Relaxed point defects in DyNdS2Cs2Se2 (Pm)

Each is one defect in a periodic cell, named by the atoms that it adds and removes. Nearby atoms may have rearranged, and its site needn't be the most stable one. Unless it was free, the lattice is the bulk crystal's, which may come from another functional.

Dy in place of one Se atom (Cs12Dy7Nd6S12Se11, charge +1, atomic moments summing to 1.5 μB), relaxed in r2SCAN+rVV10:
48
Lattice="-4.8531 0 -8.1892 0 -12.6001 0 -9.7011 0 8.1855" pbc="T T T"
Dy -4.876 -4.202 -8.157
Dy -4.948 -8.036 -7.84
Dy -4.944 -0.36 -7.839
Cs -6.051 -10.498 -4.23
Cs -6.108 -6.238 -4.155
Cs -6.105 -2.156 -4.157
Se -8.478 -10.498 -1.695
Se -4.863 -8.392 -1.669
Se -4.858 0 -1.672
Se -12.355 -12.595 -1.588
Se -12.356 -8.401 -1.589
Se -8.493 -6.291 -1.641
Se -12.231 -4.203 -1.649
Se -4.936 -4.198 -1.61
Se -8.493 -2.103 -1.645
Se -1.199 -6.311 -1.543
Se -1.194 -2.093 -1.543
Nd -3.557 -10.495 -0.052
Dy -7.273 -8.384 -0.089
Dy -7.271 -0.014 -0.093
Nd -10.861 -10.5 -0.033
Nd -10.941 -6.281 -0.007
Nd -3.713 -6.269 0.038
Dy -7.331 -4.196 -0.007
Nd -10.938 -2.116 -0.01
Nd -3.713 -2.124 0.034
S -13.605 -10.496 1.138
S -6.031 -10.496 1.269
S -9.633 -12.591 1.415
S -9.637 -8.407 1.418
S -6.208 -6.315 1.411
S -9.666 -4.198 1.443
S -6.204 -2.072 1.414
S -2.471 -8.359 1.548
S -2.39 -4.196 1.483
S -2.467 -0.03 1.541
S -13.326 -6.135 1.59
S -13.325 -2.267 1.587
Cs -8.183 -10.507 3.544
Cs -12.149 -8.382 3.956
Cs -4.931 -8.376 3.969
Cs -8.558 -6.294 3.959
Cs -4.932 -4.195 3.953
Cs -8.559 -2.103 3.959
Cs -12.134 -0.018 3.957
Cs -4.927 -0.022 3.968
Cs -12.073 -4.201 4.094
Dy -9.41 -10.493 6.546

Dy in place of one Se atom (Cs12Dy7Nd6S12Se11, charge +3, atomic moments summing to 1.2 μB), relaxed in r2SCAN+rVV10:
48
Lattice="-4.8531 0 -8.1892 0 -12.6001 0 -9.7011 0 8.1855" pbc="T T T"
Dy -4.89 -4.193 -8.154
Dy -4.947 -7.971 -7.814
Dy -4.963 -0.422 -7.79
Cs -6.086 -10.497 -4.23
Cs -6.135 -6.236 -4.157
Cs -6.137 -2.164 -4.153
Se -4.872 -12.588 -1.678
Se -8.484 -10.498 -1.673
Se -4.87 -8.409 -1.675
Se -12.381 -8.408 -1.615
Se -8.506 -6.294 -1.644
Se -1.172 -6.323 -1.552
Se -12.229 -4.197 -1.622
Se -4.937 -4.199 -1.62
Se -8.506 -2.101 -1.636
Se -1.173 -2.061 -1.551
Se -12.371 -0.001 -1.614
Dy -7.271 -8.347 -0.104
Dy -7.268 -0.048 -0.101
Nd -10.777 -10.498 0.008
Nd -3.684 -10.5 -0.001
Nd -3.717 -6.269 0.024
Nd -10.899 -6.24 -0.001
Dy -7.307 -4.199 -0.019
Nd -10.902 -2.161 0.01
Nd -3.721 -2.124 0.023
S -13.669 -10.496 1.072
S -6.088 -10.494 1.289
S -9.668 -12.59 1.423
S -9.667 -8.4 1.419
S -6.199 -6.316 1.402
S -9.671 -4.202 1.448
S -6.201 -2.08 1.403
S -2.449 -8.391 1.497
S -2.387 -4.195 1.45
S -2.464 -0.005 1.512
S -13.313 -6.131 1.594
S -13.31 -2.267 1.604
Cs -8.23 -10.49 3.512
Cs -8.524 -6.257 3.945
Cs -4.917 -4.197 3.946
Cs -8.526 -2.148 3.944
Cs -12.148 -8.378 3.971
Cs -4.906 -8.363 3.957
Cs -12.146 -0.005 3.976
Cs -4.913 -0.035 3.961
Cs -12.08 -4.199 4.118
Dy -9.227 -10.518 6.616

Dy in place of one Se atom (Cs12Dy7Nd6S12Se11, charge +5), relaxed in r2SCAN+rVV10:
48
Lattice="-4.8531 0 -8.1892 0 -12.6001 0 -9.7011 0 8.1855" pbc="T T T"
Cs -6.119 -6.274 -4.259
Cs -6.121 -2.115 -4.264
Cs -6.237 -10.495 -4.204
Se -4.934 -12.566 -1.694
Se -4.932 -8.43 -1.699
Se -8.417 -6.269 -1.704
Se -12.188 -4.199 -1.682
Se -4.83 -4.194 -1.733
Se -8.416 -2.128 -1.706
Se -12.389 -12.539 -1.58
Se -8.519 -10.498 -1.645
Se -12.396 -8.465 -1.582
Se -1.056 -6.375 -1.563
Se -1.055 -2.01 -1.555
Dy -0.955 -10.502 -0.276
Dy -7.419 -8.314 -0.058
Nd -3.669 -6.265 -0.093
Nd -10.784 -6.205 -0.083
Nd -10.778 -2.196 -0.082
Nd -3.667 -2.129 -0.084
Dy -7.423 -0.083 -0.059
Nd -10.879 -10.5 -0.04
Dy -7.216 -4.197 -0.049
Nd -4.295 -10.496 0.093
Dy -14.203 -7.778 0.298
Dy -14.194 -0.613 0.307
S -2.186 -12.319 1.038
S -2.184 -8.674 1.029
S -6.088 -6.33 1.337
S -6.09 -2.06 1.341
S -13.58 -10.498 1.352
S -9.724 -8.373 1.416
S -9.545 -4.201 1.395
S -2.358 -4.201 1.353
S -9.726 -0.022 1.419
S -6.456 -10.497 1.513
S -13.178 -5.967 1.631
S -13.175 -2.433 1.629
Cs -8.672 -10.502 3.923
Cs -8.425 -6.297 3.912
Cs -4.883 -4.199 3.884
Cs -8.426 -2.106 3.913
Cs -4.966 -8.372 4.002
Cs -12.119 -8.312 3.96
Cs -12.119 -0.088 3.963
Cs -4.962 -0.025 4.002
Cs -11.824 -4.196 4.133
Dy -9.678 -4.198 8.13

Dy in place of one Se atom (Cs12Dy7Nd6S12Se11, charge -1, atomic moments summing to 1 μB), relaxed in r2SCAN+rVV10:
48
Lattice="-4.8531 0 -8.1892 0 -12.6001 0 -9.7011 0 8.1855" pbc="T T T"
Cs -6.062 -10.26 -4.475
Cs -6.092 -2.34 -4.494
Cs -6.029 -6.288 -4.268
Cs -2.529 -12.577 -4.204
Cs -9.57 -8.383 -4.157
Cs -9.595 -4.229 -4.152
Dy -6.235 -0.061 -2.127
Se -12.132 -12.599 -1.654
Se -4.921 -8.418 -1.708
Se -1.128 -6.286 -1.702
Se -4.945 -4.131 -1.686
Se -1.175 -10.518 -1.615
Se -12.11 -8.409 -1.647
Se -8.358 -6.304 -1.569
Se -12.109 -4.191 -1.643
Se -1.178 -2.068 -1.619
Se -8.208 -10.681 -1.479
Se -8.255 -1.961 -1.474
Nd -3.622 -6.3 -0.084
Nd -10.866 -10.52 0.009
Nd -3.681 -10.529 -0.022
Nd -10.864 -6.308 0.006
Nd -10.893 -2.081 0.027
Nd -3.655 -2.058 0.014
Dy -7.2 -8.398 0.06
Dy -7.205 -4.213 0.066
Dy -7.311 -12.578 0.682
S -13.371 -10.48 1.387
S -2.386 -8.378 1.357
S -13.4 -6.302 1.393
S -2.365 -4.231 1.36
S -13.383 -2.116 1.39
S -2.356 -12.586 1.454
S -9.598 -8.41 1.463
S -6.042 -6.305 1.474
S -9.598 -4.201 1.453
S -6.059 -2.216 1.646
S -9.81 -0.01 1.645
S -6.057 -10.376 1.653
Cs -12.11 -8.419 3.934
Cs -12.118 -4.148 3.943
Cs -8.529 -10.477 4.034
Cs -8.41 -6.306 3.953
Cs -8.521 -2.137 4.04
Cs -4.817 -0.003 3.995
Dy -9.685 -8.395 8.121
Dy -9.688 -4.197 8.117
Dy -9.687 -12.594 8.171

Dy in place of one Se atom (Cs12Dy7Nd6S12Se11, charge -3), loosely relaxed in r2SCAN+rVV10:
48
Lattice="-4.8531 0 -8.1892 0 -12.6001 0 -9.7011 0 8.1855" pbc="T T T"
Cs -6.16 -10.315 -4.4
Cs -6.18 -2.274 -4.414
Cs -6.079 -6.296 -4.258
Cs -2.493 -8.464 -4.202
Cs -2.496 -4.14 -4.194
Dy -5.082 -0.049 -2.133
Se -4.967 -8.408 -1.673
Se -1.174 -6.298 -1.676
Se -4.963 -4.192 -1.665
Se -8.376 -10.559 -1.6
Se -1.133 -10.487 -1.644
Se -12.153 -8.384 -1.649
Se -8.44 -6.295 -1.599
Se -12.155 -4.197 -1.644
Se -1.139 -2.112 -1.64
Se -8.361 -2.021 -1.591
Se -12.158 0 -1.648
Nd -3.728 -10.652 -0.08
Nd -3.671 -6.313 -0.062
Dy -0.057 -12.594 -0.018
Nd -10.897 -10.503 -0.014
Dy -7.261 -8.428 0.013
Dy -0.049 -8.427 -0.032
Nd -10.924 -6.298 0.009
Dy -7.255 -4.176 0.013
Dy -0.039 -4.189 -0.031
Nd -10.893 -2.084 -0.008
Nd -3.682 -2 -0.029
Dy -7.291 -12.576 0.245
S -13.408 -10.494 1.412
S -2.414 -8.424 1.381
S -13.411 -6.301 1.421
S -2.386 -4.214 1.403
S -13.407 -2.108 1.409
S -2.31 -12.597 1.533
S -9.658 -8.402 1.473
S -6.116 -6.3 1.461
S -9.655 -4.194 1.474
S -9.698 -12.588 1.55
S -6.174 -10.418 1.58
S -6.169 -2.167 1.558
Cs -12.065 -12.588 3.952
Cs -4.791 -12.593 3.965
Cs -8.503 -10.48 4.01
Cs -4.789 -8.404 3.964
Cs -8.479 -6.3 3.952
Cs -4.806 -4.201 3.973
Cs -8.508 -2.109 4.007

Dy in place of one Se atom (Cs12Dy7Nd6S12Se11, charge +2, atomic moments summing to 0.9 μB), relaxed in r2SCAN+rVV10:
48
Lattice="-4.8531 0 -8.1892 0 -12.6001 0 -9.7011 0 8.1855" pbc="T T T"
Dy -4.893 -4.198 -8.154
Dy -4.969 -8.029 -7.805
Dy -4.967 -0.366 -7.8
Cs -6.069 -10.498 -4.216
Cs -6.114 -6.234 -4.152
Cs -6.116 -2.165 -4.151
Se -8.496 -10.499 -1.675
Se -4.862 -8.394 -1.67
Se -4.863 -0.002 -1.672
Se -12.375 -12.579 -1.607
Se -12.376 -8.42 -1.608
Se -8.496 -6.294 -1.644
Se -12.232 -4.197 -1.636
Se -4.939 -4.2 -1.606
Se -8.499 -2.101 -1.644
Se -1.182 -6.321 -1.535
Se -1.18 -2.072 -1.537
Nd -3.583 -10.498 -0.051
Dy -7.266 -8.375 -0.102
Dy -7.266 -0.023 -0.101
Nd -10.833 -10.499 0.026
Nd -10.915 -6.258 -0.009
Nd -3.711 -6.273 0.036
Dy -7.321 -4.196 -0.012
Nd -10.913 -2.143 -0.004
Nd -3.712 -2.122 0.033
S -13.601 -10.496 1.127
S -6.031 -10.498 1.252
S -9.653 -12.598 1.409
S -9.652 -8.396 1.406
S -6.207 -6.314 1.407
S -9.678 -4.2 1.443
S -6.204 -2.077 1.408
S -2.47 -8.377 1.544
S -2.392 -4.196 1.473
S -2.47 -0.017 1.543
S -13.316 -6.137 1.573
S -13.318 -2.261 1.579
Cs -8.172 -10.498 3.51
Cs -4.924 -4.198 3.949
Cs -12.147 -8.373 3.964
Cs -4.919 -8.375 3.963
Cs -8.555 -6.28 3.952
Cs -8.553 -2.123 3.95
Cs -12.146 -0.011 3.964
Cs -4.917 -0.026 3.963
Cs -12.082 -4.202 4.112
Dy -9.355 -10.499 6.521

Dy in place of one Se atom (Cs12Dy7Nd6S12Se11, charge +4, atomic moments summing to 0.4 μB), relaxed in r2SCAN+rVV10:
48
Lattice="-4.8531 0 -8.1892 0 -12.6001 0 -9.7011 0 8.1855" pbc="T T T"
Dy -4.973 -7.917 -7.792
Dy -4.969 -0.481 -7.786
Cs -6.087 -10.498 -4.218
Cs -6.155 -6.229 -4.144
Cs -6.156 -2.167 -4.142
Se -4.869 -12.586 -1.677
Se -8.465 -10.5 -1.681
Se -4.869 -8.408 -1.673
Se -12.374 -8.396 -1.635
Se -8.515 -6.294 -1.636
Se -1.167 -6.344 -1.559
Se -12.233 -4.198 -1.618
Se -4.937 -4.198 -1.623
Se -8.516 -2.101 -1.631
Se -1.166 -2.047 -1.558
Se -12.367 -0.003 -1.638
Dy -7.261 -8.336 -0.103
Dy -7.256 -0.06 -0.1
Nd -10.701 -10.499 -0.004
Nd -3.728 -10.498 0.007
Nd -3.736 -6.264 0.025
Nd -10.883 -6.218 0.002
Dy -7.299 -4.198 -0.023
Dy -0.045 -4.199 0.017
Nd -10.884 -2.183 0.01
Nd -3.738 -2.127 0.023
S -13.721 -10.499 1.051
S -6.106 -10.494 1.301
S -9.68 -8.393 1.411
S -6.202 -6.312 1.401
S -2.38 -4.193 1.43
S -6.202 -2.083 1.403
S -9.679 -0.001 1.413
S -2.442 -8.39 1.491
S -9.672 -4.201 1.453
S -2.439 -0.002 1.49
S -13.339 -6.131 1.6
S -13.34 -2.27 1.607
Cs -8.274 -10.499 3.508
Cs -4.906 -8.363 3.948
Cs -8.515 -6.246 3.935
Cs -4.916 -4.199 3.946
Cs -8.516 -2.159 3.936
Cs -4.904 -0.036 3.946
Cs -12.145 -12.59 3.99
Cs -12.146 -8.396 3.987
Cs -12.089 -4.201 4.125
Dy -9.092 -10.501 6.695

Dy in place of one Se atom (Cs12Dy7Nd6S12Se11, charge -2, atomic moments summing to 0.6 μB), relaxed in r2SCAN+rVV10:
48
Lattice="-4.8531 0 -8.1892 0 -12.6001 0 -9.7011 0 8.1855" pbc="T T T"
Cs -6.051 -10.262 -4.462
Cs -6.122 -2.353 -4.52
Cs -6.025 -6.28 -4.273
Cs -2.558 -12.584 -4.189
Cs -9.555 -8.38 -4.16
Cs -9.595 -4.234 -4.17
Dy -6.153 -0.118 -2.111
Se -12.106 -8.407 -1.655
Se -4.929 -8.405 -1.699
Se -1.127 -6.285 -1.705
Se -4.956 -4.15 -1.695
Se -12.13 -12.597 -1.65
Se -1.16 -10.508 -1.624
Se -8.357 -6.299 -1.573
Se -12.104 -4.193 -1.644
Se -1.174 -2.055 -1.622
Se -8.198 -10.691 -1.489
Se -8.262 -1.959 -1.484
Nd -3.627 -6.289 -0.085
Nd -10.858 -10.524 0.01
Nd -3.674 -10.524 -0.021
Nd -10.866 -6.31 0.006
Nd -10.878 -2.081 0.028
Nd -3.694 -2.022 -0.014
Dy -7.2 -8.399 0.058
Dy -7.207 -4.198 0.069
Dy -7.302 -12.577 0.67
S -2.372 -4.236 1.345
S -13.368 -10.476 1.386
S -2.372 -8.365 1.371
S -13.396 -6.301 1.402
S -13.388 -2.124 1.396
S -2.349 -12.575 1.458
S -9.599 -8.417 1.468
S -6.056 -6.311 1.479
S -9.61 -4.216 1.471
S -6.059 -10.372 1.663
S -6.082 -2.22 1.664
S -9.812 -0.012 1.654
Cs -12.117 -8.42 3.94
Cs -12.132 -4.147 3.949
Cs -8.516 -10.475 4.033
Cs -8.413 -6.306 3.951
Cs -8.535 -2.142 4.039
Cs -4.794 -0.009 3.996
Dy -9.687 -8.39 8.121
Dy -9.698 -4.185 8.118
Dy -9.693 -12.595 8.173

Dy in place of one Cs atom (Cs11Dy7Nd6S12Se12, charge +2), loosely relaxed in r2SCAN+rVV10:
48
Lattice="-4.8531 0 -8.1892 0 -12.6001 0 -9.7011 0 8.1855" pbc="T T T"
Cs -6.277 -10.4 -4.24
Cs -6.104 -6.302 -4.236
Cs -6.285 -2.199 -4.239
Se -4.614 0 -2.045
Se -1.075 -10.48 -1.686
Se -4.919 -8.396 -1.681
Se -4.92 -4.203 -1.681
Se -1.076 -2.124 -1.682
Se -8.463 -10.582 -1.55
Se -8.455 -6.3 -1.616
Se -1.141 -6.298 -1.608
Se -12.129 -0.001 -1.56
Se -12.178 -8.432 -1.531
Se -12.178 -4.169 -1.524
Se -8.466 -2.019 -1.547
Dy -6.891 -0.001 -0.329
Nd -3.548 -10.459 -0.106
Nd -3.55 -2.139 -0.104
Nd -10.879 -10.483 0.047
Dy -7.269 -8.407 -0.016
Dy -0.036 -8.319 -0.027
Nd -3.695 -6.3 -0.033
Dy -0.034 -4.274 -0.022
Dy -7.268 -4.193 -0.016
Nd -10.878 -2.117 0.049
Nd -10.871 -6.301 0.059
S -6.054 -10.587 1.291
S -6.053 -2.012 1.295
S -2.364 -12.597 1.358
S -2.369 -8.393 1.393
S -13.424 -6.303 1.436
S -6.124 -6.299 1.421
S -2.369 -4.203 1.395
S -9.589 -8.411 1.496
S -9.59 -4.19 1.494
S -13.405 -10.692 1.655
S -13.407 -1.907 1.659
S -10.246 0 1.99
Dy -12.513 0.001 3.173
Cs -4.864 -0.002 3.927
Cs -8.357 -10.51 3.979
Cs -12.107 -8.352 3.998
Cs -4.888 -8.43 3.986
Cs -8.426 -6.298 4.008
Cs -12.108 -4.231 4
Cs -4.891 -4.171 3.99
Cs -8.359 -2.094 3.984
Dy -9.771 -12.598 8.042

Dy in place of one Cs atom (Cs11Dy7Nd6S12Se12, charge +1, atomic moments summing to 0.5 μB), loosely relaxed in r2SCAN+rVV10:
48
Lattice="-4.8531 0 -8.1892 0 -12.6001 0 -9.7011 0 8.1855" pbc="T T T"
Cs -6.255 -10.398 -4.246
Cs -6.095 -6.3 -4.235
Cs -6.26 -2.195 -4.249
Se -4.621 -12.592 -2.05
Se -1.088 -10.498 -1.691
Se -4.916 -8.394 -1.682
Se -4.915 -4.204 -1.679
Se -1.087 -2.097 -1.684
Se -12.137 -12.599 -1.567
Se -8.46 -10.562 -1.551
Se -12.168 -8.432 -1.555
Se -8.459 -6.298 -1.617
Se -1.134 -6.302 -1.603
Se -12.171 -4.169 -1.556
Se -8.46 -2.035 -1.547
Dy -6.897 -12.598 -0.326
Nd -3.537 -10.459 -0.106
Nd -3.539 -2.138 -0.111
Dy -0.056 0 -0.085
Dy -7.262 -8.402 -0.017
Dy -0.014 -8.357 -0.014
Nd -3.674 -6.301 -0.037
Dy -7.264 -4.197 -0.016
Dy -0.015 -4.248 -0.019
Nd -10.895 -10.498 0.067
Nd -10.889 -6.3 0.061
Nd -10.897 -2.103 0.06
S -6.056 -10.584 1.3
S -6.056 -2.013 1.298
S -2.373 -12.597 1.381
S -2.362 -8.388 1.412
S -13.417 -6.298 1.448
S -6.113 -6.301 1.428
S -2.363 -4.209 1.408
S -9.581 -8.414 1.491
S -9.58 -4.186 1.489
S -13.413 -10.642 1.621
S -13.407 -1.96 1.625
S -10.271 -0.005 1.987
Dy -12.554 -0.007 3.154
Cs -4.869 0 3.934
Cs -8.386 -10.532 3.988
Cs -12.107 -8.376 3.996
Cs -4.886 -8.433 3.984
Cs -8.434 -6.303 4.002
Cs -12.096 -4.219 3.998
Cs -4.891 -4.166 3.98
Cs -8.392 -2.068 3.989
